Relaxed point defects in RbInO2 (Pbca)

Each is one defect in a periodic cell, named by the atoms that it adds and removes. Nearby atoms may have rearranged, and its site needn't be the most stable one. Unless it was free, the lattice is the bulk crystal's, which may come from another functional.

In in place of one O atom (In33O63Rb32, charge +4, atomic moments summing to 0.7 μB), loosely relaxed in r2SCAN:
128
Lattice="12.0966 0 0 0 12.0987 0 0 0 17.0149" pbc="T T T"
O 2.786 8.382 0.128
O 8.952 8.153 0.204
O 9.737 3.719 0.256
O 11.763 9.847 0.323
In 2.201 1.669 0.465
O 3.372 3.529 0.531
Rb 5.015 12.022 0.895
Rb 10.549 0.24 0.983
In 7.933 3.153 1.041
Rb 10.815 6.159 1.067
Rb 4.787 6.457 1.068
In 1.506 9.593 1.134
In 7.431 9.132 1.155
O 2.107 11.705 1.376
O 6.957 4.876 1.622
O 8.174 10.966 1.718
In 2.217 4.282 2.167
O 1.894 2.265 2.57
O 8.208 2.062 2.761
O 6.79 7.99 2.75
O 1.509 8.766 3.033
Rb 10.398 9.33 3.012
Rb 10.851 3.176 3.146
Rb 5.311 2.99 3.222
In 7.564 6.113 3.158
In 7.664 0.134 3.254
In 1.501 0.292 3.297
Rb 4.441 9.488 3.283
O 3.37 5.504 3.474
O 9.55 5.808 3.513
O 5.616 12.085 3.498
O 11.662 11.873 3.602
In 1.96 7.032 3.965
O 0.49 5.849 4.678
O 6.492 5.578 4.87
O 2.591 0.007 4.964
O 8.624 11.803 5.004
In 10.596 6.24 5.236
In 4.622 0.166 5.291
In 4.565 5.898 5.317
In 10.585 0.165 5.36
Rb 7.448 9.199 5.445
O 3.457 7.709 5.482
Rb 7.982 3.129 5.564
Rb 1.74 3.222 5.611
Rb 1.022 9.697 5.623
O 11.201 2.083 5.743
O 10.24 8.212 5.671
O 5.338 1.959 5.942
O 5.142 10.626 6.392
O 3.781 4.799 6.81
O 10.044 5.005 6.759
O 11.135 11.082 6.943
In 4.149 9.017 7.167
In 10.785 3.193 7.424
Rb 7.387 0.097 7.522
In 4.767 3.108 7.537
Rb 7.627 6.156 7.492
Rb 1.41 6.274 7.533
In 10.305 9.251 7.452
Rb 1.438 0.27 7.574
O 2.493 9.745 8.107
O 5.617 8.108 8.248
O 0.43 3.819 8.286
O 8.503 9.757 8.271
O 9.316 2.268 8.502
O 6.394 3.893 8.481
O 3.381 2.177 8.71
O 11.584 8.342 8.76
In 7.123 8.861 9.5
Rb 10.361 11.986 9.548
In 1.69 2.921 9.62
Rb 4.56 5.876 9.558
Rb 10.576 5.862 9.585
In 1.26 8.96 9.574
Rb 4.3 11.78 9.599
In 7.719 2.86 9.659
O 0.692 1.203 10.146
O 6.664 1.163 10.203
O 2.224 7.247 10.169
O 8.158 7.22 10.193
O 6.503 10.068 11.06
O 2.149 4.08 11.232
O 0.972 10.136 11.22
O 8.265 3.998 11.277
Rb 10.201 8.928 11.492
Rb 4.735 2.852 11.557
In 1.281 0.004 11.692
Rb 10.831 2.78 11.717
In 7.681 5.921 11.712
In 1.594 5.995 11.677
In 7.128 11.935 11.702
Rb 4.069 8.827 11.822
O 9.12 0.128 12.051
O 5.701 6.314 12.095
O 11.75 6.537 12.086
O 3.175 0.541 12.318
O 0.049 0.523 13.247
O 8.735 6.397 13.432
O 2.664 6.454 13.393
O 6.178 0.259 13.525
Rb 1.043 8.742 13.667
In 10.259 11.998 13.726
Rb 7.682 2.766 13.837
Rb 1.828 2.868 13.8
In 4.605 5.898 13.761
In 10.717 6.002 13.791
Rb 7.264 8.834 13.783
In 4.211 12.09 13.997
O 4.853 3.919 14.311
O 11.389 4.117 14.274
O 9.962 10.075 14.423
O 3.575 10.188 14.451
O 9.725 1.235 15.2
O 5.193 7.118 15.305
O 11.369 7.177 15.372
Rb 1.11 11.526 15.459
O 3.578 1.201 15.759
In 10.855 2.845 15.773
Rb 1.683 5.914 15.897
In 4.319 8.897 15.854
Rb 7.615 11.792 15.899
Rb 7.736 5.935 15.995
In 10.456 8.896 16.031
In 4.794 2.938 16.064
O 0.443 1.981 16.597
O 6.538 2.242 16.818
O 5.883 9.67 16.931

In in place of one Rb atom (In33O64Rb31, charge +2), loosely relaxed in r2SCAN:
128
Lattice="12.0966 0 0 0 12.0987 0 0 0 17.0149" pbc="T T T"
O 0.209 2.301 0.044
O 3.243 3.761 0.009
O 11.788 9.97 0.191
O 5.498 10.117 0.234
O 6 1.787 0.623
Rb 10.422 6.118 0.91
Rb 4.438 6.191 0.984
In 4.66 11.962 0.967
Rb 10.52 0.261 1.072
In 7.265 9.232 1.089
In 1.46 9.401 1.066
In 7.663 3.03 1.213
In 1.625 3.267 1.165
O 2.632 11.213 1.514
O 6.744 4.795 1.705
O 0.775 5.073 1.682
O 8.2 10.944 1.67
O 6.687 7.982 2.581
O 8.365 1.973 2.803
O 2.078 2.13 2.805
O 1.198 8.334 2.786
Rb 10.397 9.25 3.048
O 5.453 11.994 3.034
In 1.652 0.159 3.134
Rb 4.735 3.184 3.136
Rb 10.886 3.314 3.132
In 7.586 0.11 3.158
In 7.367 6.11 3.177
In 1.436 6.305 3.198
Rb 4.12 9.103 3.345
O 3.389 5.75 3.541
O 9.384 5.854 3.501
O 11.8 11.718 3.489
O 2.678 11.658 4.802
O 8.649 11.68 4.837
O 0.346 5.882 4.886
O 6.421 5.8 4.974
In 4.632 0.053 5.068
In 10.642 0.085 5.182
In 4.408 6.075 5.311
In 10.447 6.193 5.257
Rb 7.381 9.094 5.323
Rb 7.866 3.236 5.448
Rb 1.708 3.345 5.399
Rb 1.146 9.282 5.491
O 11.177 2.023 5.642
O 5.275 1.895 5.672
O 10.003 8.132 5.763
O 3.7 7.913 5.897
O 5.34 10.745 6.372
O 3.808 4.76 6.767
O 9.9 4.913 6.767
O 11.237 11.01 6.757
In 4.79 3.041 7.338
In 10.799 3.137 7.337
In 4.33 9.216 7.348
Rb 7.519 0.122 7.427
Rb 1.531 0.223 7.381
In 10.376 9.263 7.432
Rb 7.552 6.223 7.543
Rb 1.492 6.272 7.482
O 6.495 3.735 8.243
O 0.427 3.758 8.273
O 2.669 9.944 8.323
O 8.687 9.883 8.421
O 9.45 2.167 8.528
O 3.462 2.146 8.61
O 5.641 8.335 8.66
O 11.723 8.421 8.745
In 1.776 2.873 9.546
Rb 4.582 5.818 9.452
Rb 10.661 5.887 9.534
Rb 10.581 11.946 9.507
In 7.8 2.832 9.552
In 1.389 9.015 9.637
In 7.326 8.977 9.646
Rb 4.383 11.878 9.741
O 0.896 1.117 10.172
O 6.773 1.165 10.211
O 2.284 7.242 10.223
O 8.252 7.239 10.273
O 8.357 4.021 11.129
O 2.174 4.037 11.191
O 1.065 10.128 11.342
O 6.821 10.104 11.298
Rb 10.387 8.922 11.531
Rb 10.971 2.827 11.615
Rb 4.88 2.916 11.658
In 7.7 5.884 11.707
In 1.686 5.964 11.72
Rb 4.347 8.642 11.696
In 7.405 12.033 11.732
In 1.438 0 11.805
O 9.387 0.364 12.04
O 5.682 5.97 12.13
O 11.821 6.453 12.133
O 3.304 0.649 12.452
O 0.283 0.546 13.417
O 6.4 0.414 13.501
O 2.74 6.202 13.499
O 8.706 6.264 13.468
In 10.451 12.037 13.748
Rb 7.942 2.905 13.778
In 10.711 6 13.813
Rb 1.857 3 13.884
In 4.707 5.788 13.938
Rb 1.231 8.814 13.871
Rb 7.427 8.813 13.856
In 4.479 11.98 13.943
O 3.912 10.037 14.193
O 10.025 10.088 14.248
O 11.283 4.085 14.335
O 5.295 3.877 14.622
O 9.832 1.145 15.292
O 5.32 7.243 15.299
O 11.259 7.241 15.372
Rb 1.339 0.003 15.934
In 10.722 2.889 15.896
In 4.348 8.962 15.861
O 4.146 0.64 15.951
Rb 1.5 5.919 16.003
Rb 7.597 5.878 16.026
In 10.422 9.024 15.954
Rb 7.589 11.908 15.951
In 4.742 2.675 16.193
O 2.678 8.345 16.843
O 8.605 8.444 16.774
O 9.157 3.685 16.992

In in place of one Rb atom (In33O64Rb31, charge +1, atomic moments summing to 0.7 μB), loosely relaxed in r2SCAN:
128
Lattice="12.0966 0 0 0 12.0987 0 0 0 17.0149" pbc="T T T"
O 0.228 2.296 0.032
O 3.25 3.793 0
O 11.76 9.945 0.192
O 5.499 10.104 0.226
O 6.049 1.824 0.57
Rb 10.428 6.137 0.922
Rb 4.444 6.204 0.986
In 4.627 11.982 0.975
Rb 10.541 0.26 1.079
In 7.256 9.243 1.089
In 1.443 9.381 1.065
In 7.687 3.041 1.196
In 1.648 3.257 1.159
O 2.566 11.175 1.533
O 6.762 4.806 1.716
O 0.772 5.059 1.674
O 8.246 10.922 1.692
O 6.697 7.994 2.6
O 8.395 1.979 2.792
O 2.027 2.152 2.838
O 1.178 8.299 2.784
Rb 10.397 9.259 3.037
In 1.66 0.158 3.142
Rb 4.741 3.131 3.106
Rb 10.907 3.307 3.124
O 5.488 11.977 3.1
In 7.6 0.116 3.152
In 7.37 6.121 3.184
In 1.433 6.28 3.196
Rb 4.115 9.123 3.325
O 3.389 5.728 3.546
O 9.387 5.852 3.513
O 11.802 11.717 3.514
O 2.679 11.683 4.833
O 0.346 5.855 4.892
O 8.654 11.702 4.856
O 6.423 5.809 4.986
In 4.649 0.049 5.085
In 10.644 0.093 5.191
In 4.407 6.071 5.31
In 10.451 6.193 5.26
Rb 7.38 9.127 5.307
Rb 7.871 3.231 5.425
Rb 1.72 3.336 5.409
Rb 1.144 9.3 5.465
O 5.285 1.899 5.708
O 11.19 2.03 5.655
O 10.01 8.135 5.762
O 3.688 7.907 5.903
O 5.336 10.748 6.422
O 3.809 4.77 6.782
O 9.897 4.924 6.781
O 11.242 11.018 6.775
In 10.804 3.148 7.339
Rb 7.519 0.128 7.425
Rb 1.54 0.226 7.388
In 4.792 3.051 7.355
In 4.322 9.207 7.357
In 10.377 9.268 7.429
Rb 7.547 6.23 7.54
Rb 1.489 6.277 7.474
O 0.426 3.767 8.289
O 6.484 3.761 8.279
O 2.664 9.94 8.337
O 8.682 9.878 8.417
O 9.444 2.173 8.515
O 3.466 2.157 8.633
O 5.631 8.323 8.674
O 11.713 8.413 8.743
Rb 4.57 5.817 9.458
Rb 10.658 5.885 9.533
Rb 10.573 11.95 9.502
In 7.805 2.838 9.555
In 1.772 2.87 9.559
In 1.375 9.009 9.639
In 7.324 8.967 9.643
Rb 4.407 11.873 9.723
O 0.874 1.119 10.17
O 6.792 1.158 10.203
O 2.267 7.232 10.214
O 8.258 7.234 10.271
O 8.368 4.022 11.134
O 2.168 4.033 11.204
O 1.039 10.121 11.34
O 6.829 10.099 11.289
Rb 10.38 8.918 11.539
Rb 10.979 2.825 11.634
Rb 4.883 2.906 11.652
In 7.692 5.882 11.707
In 1.672 5.962 11.721
Rb 4.343 8.645 11.689
In 7.418 12.026 11.73
In 1.437 12.091 11.794
O 9.402 0.358 12.033
O 5.673 5.985 12.111
O 11.801 6.44 12.117
O 3.321 0.621 12.382
O 0.293 0.531 13.417
O 6.41 0.403 13.484
O 2.731 6.224 13.486
O 8.698 6.25 13.469
Rb 7.928 2.901 13.797
In 10.706 5.987 13.81
In 10.455 12.031 13.752
Rb 1.887 2.977 13.9
In 4.698 5.796 13.928
Rb 1.237 8.823 13.89
Rb 7.405 8.818 13.871
In 4.474 11.987 13.922
O 3.923 10.03 14.16
O 10.023 10.08 14.234
O 11.303 4.076 14.319
O 5.273 3.882 14.578
O 9.835 1.151 15.285
O 5.307 7.245 15.287
O 11.249 7.236 15.359
O 4.124 0.678 15.881
In 10.738 2.893 15.895
In 4.341 8.977 15.857
In 10.401 9.016 15.95
Rb 1.494 5.914 15.997
Rb 7.581 5.877 16.032
Rb 7.564 11.926 15.969
Rb 1.354 12.084 15.951
In 4.744 2.687 16.178
O 2.649 8.343 16.805
O 8.591 8.428 16.772
O 9.198 3.719 16.995
